Relaxed point defects in ZrTiCo4 (F-43m)

Each is one defect in a periodic cell, named by the atoms that it adds and removes. Nearby atoms may have rearranged, and its site needn't be the most stable one. Unless it was free, the lattice is the bulk crystal's, which may come from another functional.

One interstitial H atom (Co32HTi8Zr8, net moment 32.5 μB), relaxed in r2SCAN with the lattice free:
49
Lattice="6.8056 -0.0029 -6.8056 -6.8239 -6.8452 -0.0212 -0.0212 6.8452 -6.8239" pbc="T T T"
Zr 3.395 3.445 -13.605
Ti 1.667 1.71 -11.929
Ti 5.077 5.198 -11.917
Co 0.823 -0.845 -11.076
Co -0.896 0.836 -11.089
Co 4.226 2.571 -11.066
Co 2.527 4.287 -11.082
Zr -3.495 0.001 -10.19
Zr 3.36 0.013 -10.201
Zr 6.765 3.445 -10.235
Co -0.878 -0.844 -9.373
Co 0.818 0.877 -9.379
Co 2.533 2.583 -9.373
Co 4.242 4.287 -9.367
Ti 1.676 -1.755 -8.517
Ti -1.743 1.714 -8.524
Ti 5.089 1.71 -8.507
Ti 1.677 4.898 -8.517
H 1.583 6.776 -8.423
Co 0.831 -4.228 -7.671
Co -0.883 -2.557 -7.663
Co -2.575 -0.847 -7.668
Co 4.236 -0.845 -7.664
Co 2.539 0.877 -7.659
Co 0.825 2.586 -7.665
Co -0.887 4.289 -7.669
Co -4.24 0.94 -7.642
Zr -3.392 -3.428 -6.783
Zr -0.001 0.018 -6.839
Co -0.866 -4.297 -5.975
Co 0.823 -2.557 -5.957
Co -4.274 -0.843 -5.966
Co 2.533 -0.844 -5.963
Co -2.569 0.859 -5.962
Co -0.869 2.574 -5.972
Co 0.828 4.289 -5.953
Co 4.248 0.836 -5.944
Ti -1.724 -1.66 -5.116
Ti 1.684 1.714 -5.097
Co -2.58 -4.294 -4.26
Co -4.271 -2.554 -4.276
Co 0.828 -0.847 -4.266
Co -0.878 0.859 -4.271
Zr -0.057 -3.428 -3.449
Co -4.275 -4.229 -2.565
Co -2.564 -2.554 -2.569
Co -0.874 -0.843 -2.566
Co 0.802 0.94 -2.601
Zr -6.779 -6.84 -0.061
